Relaxed structures from a DFT study of these cases:
- a 2-atom Ag cluster on Si(111), with one H on each top Si atom
- a single Ag adatom on Si(111), with one H on each top Si atom
- a 3-atom Ag cluster on Si(111), with one H on each top Si atom
- a 4-atom Ag cluster on Si(111), with one H on each top Si atom
- a 5-atom Ag cluster on Si(111), with one H on each top Si atom
- a 6-atom Ag cluster on Si(111), with one H on each top Si atom

They can include metastable forms and reference structures, such as a clean host or a free molecule. Learned potentials proposed many of the starting structures, and made any amorphous part.

A slab (Ag3H18Si54, net moment 0.9 μB), relaxed in r2SCAN+rVV10 with the first 27 atoms held:
75
Lattice="11.531 0 0 -5.7655 9.9861 0 0 0 28.5" pbc="T T F"
H 1.922 1.11 2
H 5.766 1.11 2
H 9.609 1.11 2
H 0 4.438 2
H 3.844 4.438 2
H 7.687 4.438 2
H -1.922 7.767 2
H 1.922 7.767 2
H 5.766 7.767 2
Si 1.922 1.11 3.496
Si 5.766 1.11 3.496
Si 9.609 1.11 3.496
Si 0 4.438 3.496
Si 3.844 4.438 3.496
Si 7.687 4.438 3.496
Si -1.922 7.767 3.496
Si 1.922 7.767 3.496
Si 5.766 7.767 3.496
Si 0 0 4.28
Si 3.844 0 4.28
Si 7.687 0 4.28
Si -1.922 3.329 4.28
Si 1.922 3.329 4.28
Si 5.766 3.329 4.28
Si -3.844 6.657 4.28
Si 0 6.657 4.28
Si 3.844 6.657 4.28
Si 3.85 0.004 6.631
Si 11.525 0.002 6.629
Si 1.921 3.326 6.638
Si 5.762 3.323 6.631
Si 9.61 3.324 6.63
Si 0.005 6.655 6.629
Si 3.838 6.654 6.628
Si 7.688 6.652 6.606
Si 1.921 9.984 6.629
Si 0 2.219 7.43
Si 3.84 2.22 7.438
Si 7.686 2.216 7.412
Si -1.926 5.548 7.387
Si 1.921 5.541 7.428
Si 5.77 5.549 7.382
Si -3.844 8.867 7.367
Si 0.001 8.873 7.415
Si 3.841 8.872 7.413
Si -1.937 5.548 9.725
Si 5.78 5.55 9.718
Si -3.844 8.836 9.701
Si -0.024 2.221 9.794
Si 3.858 2.22 9.808
Si 7.684 2.217 9.763
Si 1.919 5.544 9.779
Si 0.001 8.871 9.768
Si 3.84 8.871 9.766
Si 1.913 1.063 10.461
Si 5.777 1.098 10.547
Si 9.592 1.098 10.542
Si 7.685 4.438 10.51
Si -0.029 4.46 10.509
Si 3.872 4.466 10.504
Si -1.925 7.759 10.506
Si 1.921 7.762 10.536
Si 5.766 7.759 10.502
H 1.866 0.583 11.97
H 5.79 1.099 12.043
H 9.586 1.097 12.038
H -0.13 4.488 12.039
H 3.976 4.514 12.032
H 7.683 4.455 12.006
H -1.961 7.755 12.002
H 1.924 7.755 12.034
H 5.802 7.752 11.999
Ag 1.963 2.111 12.883
Ag 0.527 4.033 13.977
Ag 3.227 4.137 13.956

A slab (Ag3H18Si54), relaxed in r2SCAN+rVV10 with the first 27 atoms held:
75
Lattice="11.531 0 0 -5.7655 9.9861 0 0 0 28.5" pbc="T T F"
H 1.922 1.11 2
H 5.766 1.11 2
H 9.609 1.11 2
H 0 4.438 2
H 3.844 4.438 2
H 7.687 4.438 2
H -1.922 7.767 2
H 1.922 7.767 2
H 5.766 7.767 2
Si 1.922 1.11 3.496
Si 5.766 1.11 3.496
Si 9.609 1.11 3.496
Si 0 4.438 3.496
Si 3.844 4.438 3.496
Si 7.687 4.438 3.496
Si -1.922 7.767 3.496
Si 1.922 7.767 3.496
Si 5.766 7.767 3.496
Si 0 0 4.28
Si 3.844 0 4.28
Si 7.687 0 4.28
Si -1.922 3.329 4.28
Si 1.922 3.329 4.28
Si 5.766 3.329 4.28
Si -3.844 6.657 4.28
Si 0 6.657 4.28
Si 3.844 6.657 4.28
Si 3.838 0.002 6.628
Si 11.525 0.004 6.632
Si -1.922 3.333 6.632
Si 1.924 3.333 6.623
Si 5.788 3.317 6.61
Si -3.848 6.663 6.628
Si -0.002 6.659 6.633
Si 3.841 6.654 6.624
Si 1.918 9.984 6.632
Si 0.005 2.228 7.394
Si 3.861 2.228 7.356
Si 7.701 2.212 7.419
Si 1.92 5.549 7.407
Si 5.767 5.53 7.356
Si -1.925 5.555 7.414
Si -3.85 8.882 7.414
Si -0.007 8.876 7.415
Si 3.838 8.869 7.394
Si 0.004 2.247 9.743
Si 3.888 2.253 9.681
Si 5.758 5.49 9.681
Si 3.823 8.86 9.744
Si 7.684 2.22 9.783
Si -1.94 5.538 9.772
Si 1.919 5.55 9.757
Si -3.89 8.904 9.792
Si 0 8.897 9.773
Si 5.754 1.129 10.522
Si 9.643 1.091 10.493
Si 1.961 1.181 10.455
Si 3.848 4.435 10.489
Si 7.665 4.438 10.522
Si -0.003 4.453 10.526
Si 5.725 7.696 10.453
Si -1.937 7.775 10.487
Si 1.909 7.763 10.527
H 2.094 1.353 11.942
H 5.645 7.498 11.941
H 5.711 1.144 12.019
H 9.652 1.087 12.049
H 0.002 4.429 12.024
H 3.886 4.414 11.985
H 7.631 4.47 12.019
H 1.933 7.771 12.024
H -1.919 7.764 12.055
Ag 11.361 0.1 12.434
Ag -3.572 8.707 12.548
Ag -4.803 9.428 14.762

A slab (Ag3H18Si54), relaxed in r2SCAN+rVV10 with the first 27 atoms held:
75
Lattice="11.531 0 0 -5.7655 9.9861 0 0 0 28.5" pbc="T T F"
H 1.922 1.11 2
H 5.766 1.11 2
H 9.609 1.11 2
H 0 4.438 2
H 3.844 4.438 2
H 7.687 4.438 2
H -1.922 7.767 2
H 1.922 7.767 2
H 5.766 7.767 2
Si 1.922 1.11 3.496
Si 5.766 1.11 3.496
Si 9.609 1.11 3.496
Si 0 4.438 3.496
Si 3.844 4.438 3.496
Si 7.687 4.438 3.496
Si -1.922 7.767 3.496
Si 1.922 7.767 3.496
Si 5.766 7.767 3.496
Si 0 0 4.28
Si 3.844 0 4.28
Si 7.687 0 4.28
Si -1.922 3.329 4.28
Si 1.922 3.329 4.28
Si 5.766 3.329 4.28
Si -3.844 6.657 4.28
Si 0 6.657 4.28
Si 3.844 6.657 4.28
Si 0.002 0.004 6.623
Si 7.688 0.004 6.631
Si 1.92 3.325 6.623
Si 5.762 3.334 6.629
Si 9.607 3.33 6.633
Si -0.004 6.655 6.631
Si 3.838 6.661 6.632
Si 7.681 6.659 6.629
Si -1.9 9.974 6.611
Si -0.002 2.22 7.407
Si 3.845 2.2 7.357
Si 7.684 2.225 7.414
Si -1.929 5.547 7.414
Si 1.917 5.54 7.393
Si 5.759 5.552 7.415
Si -3.826 8.885 7.357
Si 0.014 8.869 7.419
Si 3.848 8.885 7.393
Si 3.836 2.161 9.683
Si 1.9 5.53 9.742
Si -3.798 8.911 9.682
Si 3.848 8.903 9.742
Si -0.003 2.221 9.757
Si 7.669 2.208 9.771
Si -1.921 5.569 9.771
Si 5.719 5.575 9.795
Si -0.002 8.877 9.783
Si 1.926 1.107 10.49
Si 5.744 1.109 10.522
Si 9.606 1.123 10.526
Si -0.013 4.434 10.526
Si 3.802 4.368 10.453
Si 7.675 4.445 10.484
Si 1.957 7.747 10.493
Si -1.932 7.786 10.522
Si 5.806 7.838 10.454
H 3.719 4.176 11.942
H 5.936 8.014 11.941
H 1.962 1.085 11.986
H 5.711 1.14 12.02
H 9.611 1.098 12.024
H 0.01 4.442 12.023
H 1.971 7.738 12.046
H -1.976 7.798 12.02
H 7.702 4.43 12.053
Ag 3.695 6.744 12.419
Ag 6.063 5.375 12.554
Ag 4.82 6.098 14.758

A slab (Ag3H18Si54, net moment 0.8 μB), relaxed in PBEsol with the first 27 atoms held:
75
Lattice="11.531 0 0 -5.7655 9.9861 0 0 0 28.5" pbc="T T F"
H 1.922 1.11 2
H 5.766 1.11 2
H 9.609 1.11 2
H 0 4.438 2
H 3.844 4.438 2
H 7.687 4.438 2
H -1.922 7.767 2
H 1.922 7.767 2
H 5.766 7.767 2
Si 1.922 1.11 3.496
Si 5.766 1.11 3.496
Si 9.609 1.11 3.496
Si 0 4.438 3.496
Si 3.844 4.438 3.496
Si 7.687 4.438 3.496
Si -1.922 7.767 3.496
Si 1.922 7.767 3.496
Si 5.766 7.767 3.496
Si 0 0 4.28
Si 3.844 0 4.28
Si 7.687 0 4.28
Si -1.922 3.329 4.28
Si 1.922 3.329 4.28
Si 5.766 3.329 4.28
Si -3.844 6.657 4.28
Si 0 6.657 4.28
Si 3.844 6.657 4.28
Si 3.851 0.005 6.627
Si 11.524 0.003 6.625
Si 1.921 3.327 6.636
Si 5.762 3.322 6.627
Si 9.61 3.323 6.627
Si 0.007 6.654 6.627
Si 3.836 6.653 6.625
Si 7.689 6.652 6.603
Si 1.921 9.984 6.624
Si 0.001 2.22 7.422
Si 3.84 2.22 7.43
Si 7.686 2.215 7.401
Si -1.925 5.548 7.375
Si 1.922 5.54 7.427
Si 5.77 5.549 7.37
Si -3.843 8.868 7.352
Si 0.001 8.873 7.403
Si 3.841 8.872 7.402
Si 7.685 2.218 9.748
Si -1.94 5.55 9.709
Si 5.785 5.552 9.701
Si -3.844 8.829 9.683
Si 3.84 8.87 9.75
Si -0.028 2.219 9.785
Si 3.863 2.218 9.797
Si 1.92 5.545 9.782
Si 0.001 8.87 9.752
Si 1.914 1.059 10.433
Si 5.781 1.095 10.529
Si 9.589 1.095 10.525
Si 7.686 4.437 10.491
Si -0.035 4.459 10.494
Si 3.879 4.465 10.489
Si -1.924 7.76 10.488
Si 1.921 7.767 10.521
Si 5.766 7.759 10.484
H 1.878 0.512 11.96
H 5.791 1.096 12.037
H 9.584 1.097 12.033
H -0.173 4.499 12.047
H 4.025 4.529 12.039
H 7.681 4.458 11.999
H -1.965 7.758 11.996
H 1.922 7.775 12.03
H 5.805 7.754 11.992
Ag 1.932 2.071 12.784
Ag 0.562 4.051 13.838
Ag 3.232 4.099 13.8

A slab (Ag3H18Si54, net moment 0.9 μB), relaxed in rev-vdW-DF2 with the first 27 atoms held:
75
Lattice="11.531 0 0 -5.7655 9.9861 0 0 0 28.5" pbc="T T F"
H 1.922 1.11 2
H 5.766 1.11 2
H 9.609 1.11 2
H 0 4.438 2
H 3.844 4.438 2
H 7.687 4.438 2
H -1.922 7.767 2
H 1.922 7.767 2
H 5.766 7.767 2
Si 1.922 1.11 3.496
Si 5.766 1.11 3.496
Si 9.609 1.11 3.496
Si 0 4.438 3.496
Si 3.844 4.438 3.496
Si 7.687 4.438 3.496
Si -1.922 7.767 3.496
Si 1.922 7.767 3.496
Si 5.766 7.767 3.496
Si 0 0 4.28
Si 3.844 0 4.28
Si 7.687 0 4.28
Si -1.922 3.329 4.28
Si 1.922 3.329 4.28
Si 5.766 3.329 4.28
Si -3.844 6.657 4.28
Si 0 6.657 4.28
Si 3.844 6.657 4.28
Si 3.849 0.003 6.637
Si 11.526 0.001 6.636
Si 1.921 3.327 6.645
Si 5.762 3.323 6.64
Si 9.61 3.324 6.639
Si 7.688 6.648 6.619
Si 0.003 6.654 6.637
Si 3.84 6.654 6.636
Si 1.921 9.984 6.636
Si 0.001 2.218 7.444
Si 7.686 2.216 7.428
Si -1.924 5.547 7.412
Si 1.921 5.543 7.44
Si 5.768 5.547 7.408
Si -3.844 8.866 7.383
Si 0 8.873 7.427
Si 3.842 8.873 7.426
Si 3.839 2.219 7.451
Si -3.844 8.833 9.726
Si -0.024 2.225 9.815
Si 3.861 2.224 9.827
Si 7.685 2.219 9.787
Si -1.934 5.546 9.763
Si 1.921 5.547 9.796
Si 5.777 5.548 9.757
Si 0 8.872 9.785
Si 3.841 8.873 9.785
Si 1.915 1.065 10.484
Si 3.862 4.465 10.549
Si -1.923 7.761 10.54
Si 5.764 7.761 10.537
Si 5.778 1.097 10.573
Si 9.593 1.098 10.571
Si 7.685 4.436 10.551
Si -0.018 4.46 10.55
Si 1.92 7.766 10.558
H 1.877 0.578 12.006
H -1.958 7.767 12.047
H 5.799 7.763 12.044
H 5.792 1.091 12.08
H 9.587 1.097 12.078
H 7.681 4.448 12.057
H -0.072 4.467 12.089
H 3.913 4.491 12.086
H 1.92 7.777 12.065
Ag 1.949 2.083 12.975
Ag 0.518 3.99 14.157
Ag 3.266 4.049 14.158

A slab (Ag3H18Si54), relaxed in PBEsol with the first 27 atoms held:
75
Lattice="11.531 0 0 -5.7655 9.9861 0 0 0 28.5" pbc="T T F"
H 1.922 1.11 2
H 5.766 1.11 2
H 9.609 1.11 2
H 0 4.438 2
H 3.844 4.438 2
H 7.687 4.438 2
H -1.922 7.767 2
H 1.922 7.767 2
H 5.766 7.767 2
Si 1.922 1.11 3.496
Si 5.766 1.11 3.496
Si 9.609 1.11 3.496
Si 0 4.438 3.496
Si 3.844 4.438 3.496
Si 7.687 4.438 3.496
Si -1.922 7.767 3.496
Si 1.922 7.767 3.496
Si 5.766 7.767 3.496
Si 0 0 4.28
Si 3.844 0 4.28
Si 7.687 0 4.28
Si -1.922 3.329 4.28
Si 1.922 3.329 4.28
Si 5.766 3.329 4.28
Si -3.844 6.657 4.28
Si 0 6.657 4.28
Si 3.844 6.657 4.28
Si 0.004 0.004 6.62
Si 7.688 0.005 6.629
Si 1.92 3.323 6.62
Si 5.762 3.333 6.625
Si 9.607 3.33 6.629
Si -0.004 6.654 6.629
Si 3.836 6.662 6.627
Si 7.682 6.659 6.625
Si -1.894 9.97 6.608
Si 3.846 2.198 7.349
Si -3.824 8.885 7.35
Si -0.002 2.22 7.4
Si 7.685 2.227 7.409
Si -1.93 5.546 7.409
Si 1.916 5.538 7.385
Si 5.757 5.553 7.401
Si 0.018 8.866 7.419
Si 3.849 8.886 7.384
Si -0.003 2.221 9.745
Si 3.838 2.156 9.673
Si 1.899 5.526 9.73
Si -3.792 8.912 9.673
Si 3.851 8.907 9.729
Si 7.668 2.208 9.765
Si -1.922 5.57 9.765
Si 5.711 5.579 9.774
Si 0.004 8.874 9.782
Si 3.801 4.366 10.442
Si 5.807 7.84 10.443
Si 1.925 1.108 10.479
Si 5.745 1.106 10.514
Si 9.607 1.126 10.513
Si -0.015 4.432 10.513
Si 7.668 4.449 10.469
Si 1.968 7.74 10.481
Si -1.929 7.786 10.514
H 3.719 4.161 11.943
H 5.942 8.014 11.944
H 1.962 1.086 11.987
H 5.713 1.14 12.021
H 9.613 1.101 12.022
H 0.01 4.439 12.022
H -1.974 7.797 12.021
H 7.685 4.439 12.067
H 2.01 7.716 12.057
Ag 3.715 6.731 12.277
Ag 6.066 5.37 12.448
Ag 4.814 6.105 14.631

A slab (Ag3H18Si54), relaxed in rev-vdW-DF2 with the first 27 atoms held:
75
Lattice="11.531 0 0 -5.7655 9.9861 0 0 0 28.5" pbc="T T F"
H 1.922 1.11 2
H 5.766 1.11 2
H 9.609 1.11 2
H 0 4.438 2
H 3.844 4.438 2
H 7.687 4.438 2
H -1.922 7.767 2
H 1.922 7.767 2
H 5.766 7.767 2
Si 1.922 1.11 3.496
Si 5.766 1.11 3.496
Si 9.609 1.11 3.496
Si 0 4.438 3.496
Si 3.844 4.438 3.496
Si 7.687 4.438 3.496
Si -1.922 7.767 3.496
Si 1.922 7.767 3.496
Si 5.766 7.767 3.496
Si 0 0 4.28
Si 3.844 0 4.28
Si 7.687 0 4.28
Si -1.922 3.329 4.28
Si 1.922 3.329 4.28
Si 5.766 3.329 4.28
Si -3.844 6.657 4.28
Si 0 6.657 4.28
Si 3.844 6.657 4.28
Si 0.003 0.004 6.632
Si 7.688 0.004 6.64
Si 1.919 3.324 6.632
Si 5.762 3.335 6.638
Si 9.607 3.33 6.641
Si -0.004 6.655 6.64
Si 3.838 6.661 6.641
Si 7.68 6.657 6.638
Si -1.896 9.971 6.616
Si -0.002 2.22 7.425
Si 3.846 2.198 7.371
Si 7.684 2.225 7.431
Si -1.929 5.547 7.431
Si 1.917 5.539 7.412
Si 5.757 5.553 7.44
Si -3.824 8.885 7.371
Si 0.015 8.868 7.438
Si 3.848 8.885 7.412
Si 3.838 2.162 9.703
Si -3.797 8.91 9.703
Si -0.002 2.22 9.783
Si 7.669 2.207 9.797
Si 1.903 5.527 9.77
Si -1.921 5.57 9.797
Si 5.715 5.577 9.832
Si 0.004 8.874 9.81
Si 3.852 8.903 9.77
Si 1.928 1.106 10.521
Si 3.802 4.364 10.496
Si 7.673 4.446 10.517
Si 1.965 7.742 10.532
Si 5.808 7.84 10.496
Si 5.744 1.107 10.554
Si 9.607 1.123 10.56
Si -0.013 4.434 10.56
Si -1.931 7.787 10.554
H 1.967 1.083 12.027
H 3.703 4.135 11.986
H 5.958 8.04 11.986
H 5.71 1.141 12.061
H 9.611 1.1 12.067
H 0.009 4.442 12.067
H 7.71 4.425 12.098
H 1.97 7.739 12.097
H -1.977 7.799 12.061
Ag 3.694 6.744 12.49
Ag 6.078 5.366 12.624
Ag 4.832 6.087 14.857

A slab (Ag4H18Si54), relaxed in r2SCAN+rVV10 with the first 27 atoms held:
76
Lattice="11.531 0 0 -5.7655 9.9861 0 0 0 28.5" pbc="T T F"
H 1.922 1.11 2
H 5.766 1.11 2
H 9.609 1.11 2
H 0 4.438 2
H 3.844 4.438 2
H 7.687 4.438 2
H -1.922 7.767 2
H 1.922 7.767 2
H 5.766 7.767 2
Si 1.922 1.11 3.496
Si 5.766 1.11 3.496
Si 9.609 1.11 3.496
Si 0 4.438 3.496
Si 3.844 4.438 3.496
Si 7.687 4.438 3.496
Si -1.922 7.767 3.496
Si 1.922 7.767 3.496
Si 5.766 7.767 3.496
Si 0 0 4.28
Si 3.844 0 4.28
Si 7.687 0 4.28
Si -1.922 3.329 4.28
Si 1.922 3.329 4.28
Si 5.766 3.329 4.28
Si -3.844 6.657 4.28
Si 0 6.657 4.28
Si 3.844 6.657 4.28
Si 7.686 -0.001 6.634
Si -1.923 3.332 6.631
Si 1.942 3.317 6.611
Si 5.765 3.334 6.641
Si -0.006 6.651 6.628
Si 3.841 6.667 6.631
Si 7.681 6.658 6.638
Si -1.931 9.985 6.634
Si 5.762 9.98 6.619
Si 0.015 2.22 7.367
Si 3.853 2.213 7.444
Si 7.686 2.22 7.429
Si 1.92 5.528 7.378
Si -1.929 5.55 7.431
Si 5.754 5.559 7.44
Si -3.857 8.877 7.435
Si -0.012 8.874 7.41
Si 3.846 8.886 7.43
Si 0.003 2.229 9.699
Si 1.902 5.549 9.706
Si 3.838 2.224 9.816
Si 7.682 2.241 9.79
Si -1.947 5.556 9.79
Si 5.728 5.557 9.804
Si -3.874 8.891 9.8
Si -0.029 8.859 9.755
Si 3.767 8.903 9.811
Si 1.893 1.129 10.544
Si 5.778 1.085 10.546
Si 9.627 1.171 10.538
Si -0.015 4.433 10.503
Si 1.856 7.738 10.545
Si 5.705 7.796 10.542
Si 3.797 4.455 10.556
Si 7.658 4.457 10.564
Si -1.951 7.775 10.562
H 1.834 1.149 12.038
H 9.777 1.393 12.009
H -0.027 4.346 12.042
H 1.544 7.231 11.979
H 5.796 1.044 12.09
H 7.668 4.446 12.058
H 3.752 4.495 12.051
H -1.936 7.786 12.055
H 5.677 7.819 12.094
Ag 1.606 9.896 12.713
Ag 3.945 8.648 12.753
Ag 0.888 5.707 13.15
Ag 1.978 7.747 14.399

A slab (Ag4H18Si54), relaxed in r2SCAN+rVV10 with the first 27 atoms held:
76
Lattice="11.531 0 0 -5.7655 9.9861 0 0 0 28.5" pbc="T T F"
H 1.922 1.11 2
H 5.766 1.11 2
H 9.609 1.11 2
H 0 4.438 2
H 3.844 4.438 2
H 7.687 4.438 2
H -1.922 7.767 2
H 1.922 7.767 2
H 5.766 7.767 2
Si 1.922 1.11 3.496
Si 5.766 1.11 3.496
Si 9.609 1.11 3.496
Si 0 4.438 3.496
Si 3.844 4.438 3.496
Si 7.687 4.438 3.496
Si -1.922 7.767 3.496
Si 1.922 7.767 3.496
Si 5.766 7.767 3.496
Si 0 0 4.28
Si 3.844 0 4.28
Si 7.687 0 4.28
Si -1.922 3.329 4.28
Si 1.922 3.329 4.28
Si 5.766 3.329 4.28
Si -3.844 6.657 4.28
Si 0 6.657 4.28
Si 3.844 6.657 4.28
Si 3.837 0.008 6.647
Si 1.926 3.332 6.638
Si 5.757 3.333 6.637
Si 9.605 3.325 6.613
Si -3.845 6.668 6.632
Si -0.004 6.662 6.628
Si 3.842 6.662 6.633
Si -5.762 9.982 6.637
Si 1.916 9.983 6.636
Si -0.009 2.225 7.401
Si 7.683 2.224 7.407
Si -1.929 5.539 7.389
Si 1.914 5.556 7.42
Si 5.766 5.556 7.423
Si -0.012 8.879 7.438
Si 3.84 8.882 7.431
Si 3.841 2.225 7.468
Si -3.844 8.881 7.462
Si -0.02 2.237 9.743
Si -1.928 5.528 9.727
Si 7.692 2.244 9.755
Si 1.907 5.565 9.771
Si 5.762 5.572 9.775
Si -3.849 8.898 9.839
Si -0.006 8.87 9.8
Si 3.838 8.889 9.788
Si 3.825 2.255 9.852
Si 5.78 1.119 10.524
Si 9.6 1.129 10.54
Si -0.012 4.447 10.533
Si 7.677 4.457 10.542
Si -1.927 7.726 10.523
Si 1.876 1.148 10.575
Si 3.835 4.5 10.564
Si 1.919 7.775 10.561
Si 5.752 7.78 10.575
H 9.598 1.151 12.036
H -0.038 4.447 12.028
H 7.705 4.461 12.037
H -1.869 7.515 12.038
H 1.758 1.242 12.059
H 6.111 1.197 12.05
H 3.826 4.55 12.068
H 1.913 7.769 12.057
H 5.734 7.76 12.072
Ag 4.511 1.305 12.912
Ag -2.589 8.898 13.233
Ag 3.759 3.462 14.318
Ag 2.772 0.999 14.818

A slab (Ag4H18Si54), relaxed in r2SCAN+rVV10 with the first 27 atoms held:
76
Lattice="11.531 0 0 -5.7655 9.9861 0 0 0 28.5" pbc="T T F"
H 1.922 1.11 2
H 5.766 1.11 2
H 9.609 1.11 2
H 0 4.438 2
H 3.844 4.438 2
H 7.687 4.438 2
H -1.922 7.767 2
H 1.922 7.767 2
H 5.766 7.767 2
Si 1.922 1.11 3.496
Si 5.766 1.11 3.496
Si 9.609 1.11 3.496
Si 0 4.438 3.496
Si 3.844 4.438 3.496
Si 7.687 4.438 3.496
Si -1.922 7.767 3.496
Si 1.922 7.767 3.496
Si 5.766 7.767 3.496
Si 0 0 4.28
Si 3.844 0 4.28
Si 7.687 0 4.28
Si -1.922 3.329 4.28
Si 1.922 3.329 4.28
Si 5.766 3.329 4.28
Si -3.844 6.657 4.28
Si 0 6.657 4.28
Si 3.844 6.657 4.28
Si 7.688 0.002 6.631
Si 11.525 0.002 6.633
Si -1.922 3.335 6.634
Si 1.914 3.336 6.633
Si 5.762 3.336 6.635
Si 0 6.653 6.632
Si 3.836 6.66 6.635
Si 7.682 6.658 6.635
Si -1.928 9.985 6.631
Si -0.006 2.222 7.432
Si 3.835 2.221 7.413
Si 7.684 2.225 7.42
Si -1.928 5.554 7.433
Si 1.916 5.551 7.442
Si 5.756 5.555 7.434
Si -3.852 8.879 7.426
Si -0.003 8.877 7.408
Si 3.839 8.88 7.43
Si -0.016 2.231 9.79
Si 3.802 2.24 9.765
Si 7.697 2.238 9.776
Si -1.925 5.555 9.791
Si 1.911 5.585 9.803
Si 5.748 5.557 9.792
Si 0.024 8.849 9.762
Si -3.859 8.877 9.781
Si 3.809 8.866 9.784
Si 1.9 1.109 10.55
Si 5.744 1.124 10.458
Si -1.925 7.786 10.541
Si 9.597 1.099 10.551
Si 3.822 4.449 10.558
Si -0.001 4.452 10.562
Si 7.674 4.455 10.555
Si 5.742 7.781 10.557
Si 1.929 7.775 10.677
H 1.917 1.116 12.046
H 9.575 1.103 12.05
H 5.703 1.193 12.023
H -1.905 7.804 12.041
H 3.832 4.403 12.051
H 7.673 4.44 12.051
H -0.01 4.453 12.059
H 5.744 7.791 12.053
Ag 0.795 9.524 12.527
Ag 2.314 7.436 13.069
H 3.336 6.223 13.963
Ag 1.241 9.095 15.155
Ag 2.896 6.994 15.561

A slab (Ag4H18Si54), relaxed in r2SCAN+rVV10 with the first 27 atoms held:
76
Lattice="11.531 0 0 -5.7655 9.9861 0 0 0 28.5" pbc="T T F"
H 1.922 1.11 2
H 5.766 1.11 2
H 9.609 1.11 2
H 0 4.438 2
H 3.844 4.438 2
H 7.687 4.438 2
H -1.922 7.767 2
H 1.922 7.767 2
H 5.766 7.767 2
Si 1.922 1.11 3.496
Si 5.766 1.11 3.496
Si 9.609 1.11 3.496
Si 0 4.438 3.496
Si 3.844 4.438 3.496
Si 7.687 4.438 3.496
Si -1.922 7.767 3.496
Si 1.922 7.767 3.496
Si 5.766 7.767 3.496
Si 0 0 4.28
Si 3.844 0 4.28
Si 7.687 0 4.28
Si -1.922 3.329 4.28
Si 1.922 3.329 4.28
Si 5.766 3.329 4.28
Si -3.844 6.657 4.28
Si 0 6.657 4.28
Si 3.844 6.657 4.28
Si 3.842 0.006 6.634
Si 7.689 0.006 6.629
Si 1.928 3.319 6.633
Si 5.758 3.321 6.642
Si 9.602 3.329 6.619
Si 0.006 6.659 6.609
Si 3.85 6.657 6.629
Si 7.687 6.651 6.622
Si 5.763 9.983 6.625
Si -0.009 2.221 7.394
Si 7.687 2.224 7.429
Si 1.923 5.545 7.391
Si 5.769 5.541 7.424
Si -1.909 5.552 7.379
Si -3.844 8.869 7.4
Si 0.002 8.872 7.391
Si 3.842 8.876 7.416
Si 3.841 2.216 7.474
Si -0.031 2.218 9.735
Si 1.902 5.549 9.732
Si -1.9 5.559 9.713
Si -3.849 8.852 9.743
Si -0.002 8.861 9.729
Si 7.678 2.217 9.786
Si 5.776 5.554 9.78
Si 3.837 8.874 9.768
Si 3.83 2.187 9.87
Si 1.858 1.075 10.51
Si 9.601 1.107 10.533
Si -0.005 4.429 10.507
Si 3.832 4.46 10.5
Si 7.725 4.457 10.489
Si -1.918 7.764 10.51
Si 1.913 7.759 10.511
Si 5.761 7.77 10.533
Si 5.783 1.065 10.551
H 5.838 0.932 12.036
H 1.716 1.002 12.024
H 9.625 1.119 12.029
H -0.012 4.437 12.002
H 7.839 4.551 12.015
H 3.601 4.725 12.029
H -1.912 7.745 12.005
H 1.898 7.745 12.007
H 5.779 7.775 12.028
Ag 4.433 3.329 12.836
Ag 7.093 3.374 13.405
Ag 3.029 1.125 13.57
Ag 5.391 1.75 14.667

A slab (Ag4H18Si54), relaxed in r2SCAN+rVV10 with the first 27 atoms held:
76
Lattice="11.531 0 0 -5.7655 9.9861 0 0 0 28.5" pbc="T T F"
H 1.922 1.11 2
H 5.766 1.11 2
H 9.609 1.11 2
H 0 4.438 2
H 3.844 4.438 2
H 7.687 4.438 2
H -1.922 7.767 2
H 1.922 7.767 2
H 5.766 7.767 2
Si 1.922 1.11 3.496
Si 5.766 1.11 3.496
Si 9.609 1.11 3.496
Si 0 4.438 3.496
Si 3.844 4.438 3.496
Si 7.687 4.438 3.496
Si -1.922 7.767 3.496
Si 1.922 7.767 3.496
Si 5.766 7.767 3.496
Si 0 0 4.28
Si 3.844 0 4.28
Si 7.687 0 4.28
Si -1.922 3.329 4.28
Si 1.922 3.329 4.28
Si 5.766 3.329 4.28
Si -3.844 6.657 4.28
Si 0 6.657 4.28
Si 3.844 6.657 4.28
Si 3.841 0.008 6.646
Si 1.929 3.329 6.635
Si 5.756 3.331 6.635
Si 9.607 3.323 6.607
Si -3.843 6.668 6.626
Si -0.003 6.661 6.623
Si 3.844 6.662 6.629
Si -5.758 9.981 6.634
Si 1.919 9.981 6.632
Si -0.005 2.223 7.383
Si 7.686 2.222 7.39
Si -1.925 5.536 7.372
Si 1.917 5.554 7.404
Si 5.77 5.556 7.406
Si -0.006 8.876 7.428
Si 3.846 8.88 7.419
Si 3.844 2.223 7.468
Si -3.837 8.877 7.451
Si -0.014 2.235 9.719
Si 7.7 2.238 9.733
Si -1.923 5.524 9.705
Si 1.91 5.564 9.751
Si 5.776 5.574 9.753
Si -3.837 8.896 9.827
Si 0.009 8.866 9.788
Si 3.849 8.887 9.773
Si 3.832 2.251 9.86
Si 5.796 1.112 10.505
Si 9.61 1.127 10.511
Si -0.006 4.442 10.505
Si 7.687 4.45 10.51
Si 3.845 4.505 10.531
Si -1.912 7.721 10.5
Si 1.934 7.769 10.538
Si 1.876 1.143 10.556
Si 5.767 7.778 10.55
H 1.723 1.235 12.036
H 6.164 1.219 12.031
H 9.611 1.153 12.007
H -0.031 4.441 12
H 7.713 4.451 12.006
H 3.836 4.592 12.047
H -1.839 7.471 12.013
H 1.93 7.757 12.034
H 5.751 7.751 12.047
Ag 4.53 1.228 12.808
Ag -2.572 8.844 13.156
Ag 3.493 3.472 13.879
Ag 2.706 1.012 14.643
